Relaxed structures from a DFT study of SiC adsorbed on Al-terminated Al3Ti(110)

They can include metastable forms and reference structures, such as a clean host or a free molecule. Learned potentials proposed many of the starting structures, and made any amorphous part.

A slab (Al66CSiTi18), relaxed in rev-vdW-DF2 with the first 48 atoms held:
86
Lattice="10.842 0 0 -2.7105 12.9145 0 0 0 22.5" pbc="T T F"
Al 1.355 2.152 6
Al 4.066 2.152 6
Al 6.776 2.152 6
Al 9.487 2.152 6
Al -1.355 6.457 6
Al 1.355 6.457 6
Al 4.066 6.457 6
Al 6.776 6.457 6
Al -1.355 10.762 6
Al 1.355 10.762 6
Al 4.066 10.762 6
Al 6.776 10.762 6
Al 0 0 7.355
Ti 2.711 0 7.355
Al 5.421 0 7.355
Ti 8.132 0 7.355
Ti 0 4.305 7.355
Al 2.71 4.305 7.355
Ti 5.421 4.305 7.355
Al 8.132 4.305 7.355
Al 0 8.61 7.355
Ti 2.711 8.61 7.355
Al 5.421 8.61 7.355
Ti 8.131 8.61 7.355
Al 1.355 2.152 8.71
Al 4.066 2.152 8.71
Al 6.776 2.152 8.71
Al 9.487 2.152 8.71
Al -1.355 6.457 8.71
Al 1.355 6.457 8.71
Al 4.066 6.457 8.71
Al 6.776 6.457 8.71
Al -1.355 10.762 8.71
Al 1.355 10.762 8.71
Al 4.066 10.762 8.71
Al 6.776 10.762 8.71
Ti 0 0 10.066
Al 2.711 0 10.066
Ti 5.421 0 10.066
Al 8.132 0 10.066
Al 0 4.305 10.066
Ti 2.71 4.305 10.066
Al 5.421 4.305 10.066
Ti 8.132 4.305 10.066
Ti 0 8.61 10.066
Al 2.711 8.61 10.066
Ti 5.421 8.61 10.066
Al 8.131 8.61 10.066
Al 1.353 2.15 11.409
Al 4.063 2.156 11.411
Al 6.779 2.158 11.412
Al 9.488 2.153 11.41
Al 6.781 6.447 11.432
Al 9.482 6.447 11.432
Al 1.358 6.456 11.397
Al 4.063 6.456 11.398
Al -1.365 10.78 11.424
Al 1.354 10.759 11.399
Al 4.067 10.759 11.399
Al 6.787 10.781 11.424
Ti 2.714 0 12.788
Ti 8.128 0.001 12.791
Ti -0.002 4.323 12.793
Ti 5.423 4.322 12.795
Al 0.051 8.635 12.842
Ti 2.71 8.618 12.757
Al 5.369 8.634 12.844
Al 8.132 4.293 12.938
Ti 8.132 8.582 12.85
Al 5.421 0.04 12.968
Al 2.709 4.3 12.969
Al 8.131 12.89 12.996
Al 1.384 6.487 14.048
Al 4.036 6.488 14.05
Al 1.353 2.154 14.063
Al 4.062 2.163 14.073
Al 6.777 2.163 14.073
Al 9.491 2.153 14.064
Al -1.281 10.807 14.129
Al 1.384 10.789 14.056
Al 4.036 10.788 14.055
Al 6.7 10.806 14.129
Al -1.267 6.331 14.182
Al 6.686 6.33 14.185
C 8.13 7.568 14.675
Si 8.128 9.214 15.522

A slab (Al66CSiTi18), relaxed in rev-vdW-DF2 with the first 48 atoms held:
86
Lattice="10.842 0 0 -2.7105 12.9145 0 0 0 22.5" pbc="T T F"
Al 1.355 2.152 6
Al 4.066 2.152 6
Al 6.776 2.152 6
Al 9.487 2.152 6
Al -1.355 6.457 6
Al 1.355 6.457 6
Al 4.066 6.457 6
Al 6.776 6.457 6
Al -1.355 10.762 6
Al 1.355 10.762 6
Al 4.066 10.762 6
Al 6.776 10.762 6
Al 0 0 7.355
Ti 2.711 0 7.355
Al 5.421 0 7.355
Ti 8.132 0 7.355
Ti 0 4.305 7.355
Al 2.71 4.305 7.355
Ti 5.421 4.305 7.355
Al 8.132 4.305 7.355
Al 0 8.61 7.355
Ti 2.711 8.61 7.355
Al 5.421 8.61 7.355
Ti 8.131 8.61 7.355
Al 1.355 2.152 8.71
Al 4.066 2.152 8.71
Al 6.776 2.152 8.71
Al 9.487 2.152 8.71
Al -1.355 6.457 8.71
Al 1.355 6.457 8.71
Al 4.066 6.457 8.71
Al 6.776 6.457 8.71
Al -1.355 10.762 8.71
Al 1.355 10.762 8.71
Al 4.066 10.762 8.71
Al 6.776 10.762 8.71
Ti 0 0 10.066
Al 2.711 0 10.066
Ti 5.421 0 10.066
Al 8.132 0 10.066
Al 0 4.305 10.066
Ti 2.71 4.305 10.066
Al 5.421 4.305 10.066
Ti 8.132 4.305 10.066
Ti 0 8.61 10.066
Al 2.711 8.61 10.066
Ti 5.421 8.61 10.066
Al 8.131 8.61 10.066
Al 1.353 2.145 11.411
Al 4.057 2.168 11.422
Al 6.788 2.189 11.391
Al 9.493 2.156 11.404
Al 1.356 6.467 11.414
Al 4.06 6.453 11.41
Al 6.766 6.457 11.411
Al 9.483 6.453 11.413
Al 1.348 10.748 11.424
Al 4.079 10.723 11.392
Al -1.36 10.772 11.412
Al 6.781 10.755 11.402
Al 5.341 0.001 12.589
Ti 2.704 0.001 12.826
Ti 0.001 4.32 12.772
Ti 5.425 4.27 12.808
Ti 2.717 8.647 12.808
Ti 8.132 8.591 12.773
Ti 8.081 -0.001 12.874
Al 0.002 0.001 12.997
Al 2.703 4.348 12.969
Al 8.145 4.334 12.962
Al -0.008 8.569 12.968
Al 5.437 8.576 12.961
Al 6.786 2.117 14.132
Al 1.342 2.19 14.052
Al 4.023 2.244 14.136
Al 9.525 2.227 14.052
Al 6.783 6.436 14.075
Al -1.35 6.454 14.077
Al 1.361 6.468 14.075
Al 4.073 6.471 14.074
Al -1.368 10.726 14.051
Al 1.314 10.669 14.142
Al 6.815 10.686 14.05
Al 4.077 10.794 14.131
C 3.844 12.912 14.197
Si 4.874 0.001 15.102

A slab (Al66CSiTi18), relaxed in rev-vdW-DF2 with the first 48 atoms held:
86
Lattice="10.842 0 0 -2.7105 12.9145 0 0 0 22.5" pbc="T T F"
Al 1.355 2.152 6
Al 4.066 2.152 6
Al 6.776 2.152 6
Al 9.487 2.152 6
Al -1.355 6.457 6
Al 1.355 6.457 6
Al 4.066 6.457 6
Al 6.776 6.457 6
Al -1.355 10.762 6
Al 1.355 10.762 6
Al 4.066 10.762 6
Al 6.776 10.762 6
Al 0 0 7.355
Ti 2.711 0 7.355
Al 5.421 0 7.355
Ti 8.132 0 7.355
Ti 0 4.305 7.355
Al 2.71 4.305 7.355
Ti 5.421 4.305 7.355
Al 8.132 4.305 7.355
Al 0 8.61 7.355
Ti 2.711 8.61 7.355
Al 5.421 8.61 7.355
Ti 8.131 8.61 7.355
Al 1.355 2.152 8.71
Al 4.066 2.152 8.71
Al 6.776 2.152 8.71
Al 9.487 2.152 8.71
Al -1.355 6.457 8.71
Al 1.355 6.457 8.71
Al 4.066 6.457 8.71
Al 6.776 6.457 8.71
Al -1.355 10.762 8.71
Al 1.355 10.762 8.71
Al 4.066 10.762 8.71
Al 6.776 10.762 8.71
Ti 0 0 10.066
Al 2.711 0 10.066
Ti 5.421 0 10.066
Al 8.132 0 10.066
Al 0 4.305 10.066
Ti 2.71 4.305 10.066
Al 5.421 4.305 10.066
Ti 8.132 4.305 10.066
Ti 0 8.61 10.066
Al 2.711 8.61 10.066
Ti 5.421 8.61 10.066
Al 8.131 8.61 10.066
Al 4.064 2.138 11.391
Al 9.492 2.147 11.397
Al 1.359 2.153 11.409
Al 6.774 2.15 11.426
Al -1.346 6.457 11.415
Al 1.358 6.457 11.401
Al 4.064 6.453 11.435
Al 6.792 6.478 11.418
Al -1.351 10.764 11.402
Al 1.358 10.761 11.412
Al 4.064 10.769 11.412
Al 6.781 10.768 11.409
Ti 8.14 0.011 12.808
Ti 0.016 4.289 12.763
Al 8.186 4.257 12.844
Ti 2.709 8.594 12.794
Ti 8.145 8.627 12.759
Ti 0.003 12.906 12.778
Al 2.693 4.276 12.878
Ti 5.428 4.357 12.892
Al 5.409 8.694 12.87
Al 0.005 8.616 12.975
Al -2.701 12.899 12.959
Al 2.704 12.892 12.975
Al 4.04 2.093 14.041
Al 1.309 6.425 14.049
Al 1.361 2.132 14.066
Al 6.784 2.117 14.126
Al 9.522 2.119 14.056
Al 9.485 6.395 14.083
Al -1.343 10.763 14.059
Al 1.359 10.755 14.071
Al 4.06 10.772 14.082
Al 6.788 10.772 14.071
Al 3.982 6.577 14.166
Al 6.894 6.852 14.217
C 5.508 5.505 14.651
Si 6.876 4.439 15.273

A slab (Al66CSiTi18), relaxed in rev-vdW-DF2 with the first 48 atoms held:
86
Lattice="10.842 0 0 -2.7105 12.9145 0 0 0 22.5" pbc="T T F"
Al 1.355 2.152 6
Al 4.066 2.152 6
Al 6.776 2.152 6
Al 9.487 2.152 6
Al -1.355 6.457 6
Al 1.355 6.457 6
Al 4.066 6.457 6
Al 6.776 6.457 6
Al -1.355 10.762 6
Al 1.355 10.762 6
Al 4.066 10.762 6
Al 6.776 10.762 6
Al 0 0 7.355
Ti 2.711 0 7.355
Al 5.421 0 7.355
Ti 8.132 0 7.355
Ti 0 4.305 7.355
Al 2.71 4.305 7.355
Ti 5.421 4.305 7.355
Al 8.132 4.305 7.355
Al 0 8.61 7.355
Ti 2.711 8.61 7.355
Al 5.421 8.61 7.355
Ti 8.131 8.61 7.355
Al 1.355 2.152 8.71
Al 4.066 2.152 8.71
Al 6.776 2.152 8.71
Al 9.487 2.152 8.71
Al -1.355 6.457 8.71
Al 1.355 6.457 8.71
Al 4.066 6.457 8.71
Al 6.776 6.457 8.71
Al -1.355 10.762 8.71
Al 1.355 10.762 8.71
Al 4.066 10.762 8.71
Al 6.776 10.762 8.71
Ti 0 0 10.066
Al 2.711 0 10.066
Ti 5.421 0 10.066
Al 8.132 0 10.066
Al 0 4.305 10.066
Ti 2.71 4.305 10.066
Al 5.421 4.305 10.066
Ti 8.132 4.305 10.066
Ti 0 8.61 10.066
Al 2.711 8.61 10.066
Ti 5.421 8.61 10.066
Al 8.131 8.61 10.066
Al 1.358 2.139 11.43
Al 4.068 2.141 11.404
Al 9.493 2.118 11.407
Al 6.765 2.15 11.401
Al -1.35 6.49 11.408
Al 1.358 6.468 11.432
Al 4.07 6.469 11.404
Al 6.766 6.461 11.401
Al -1.368 10.763 11.409
Al 1.347 10.759 11.409
Al 4.059 10.77 11.414
Al 6.764 10.757 11.41
Ti -0.028 4.303 12.59
Ti 8.116 0.042 12.809
Ti 5.377 4.305 12.78
Ti 2.703 8.609 12.783
Ti 8.115 8.574 12.808
Ti -0.01 12.909 12.783
Al 2.675 4.306 12.931
Al 8.04 4.306 12.897
Al -0.005 0.025 13.003
Al -0.006 8.578 13.007
Al 5.404 8.628 12.963
Al 2.692 12.9 12.964
Al 6.699 2.139 14.062
Al 4.035 2.157 14.053
Al 4.036 6.454 14.054
Al 6.7 6.474 14.06
Al -1.362 10.747 14.061
Al 1.346 10.752 14.063
Al 4.057 10.765 14.069
Al 6.77 10.782 14.066
Al 1.365 2.11 14.165
Al 9.429 2.213 14.184
Al 9.427 6.397 14.187
Al 1.366 6.496 14.168
C 9.555 4.306 14.275
Si 0.353 4.301 15.237
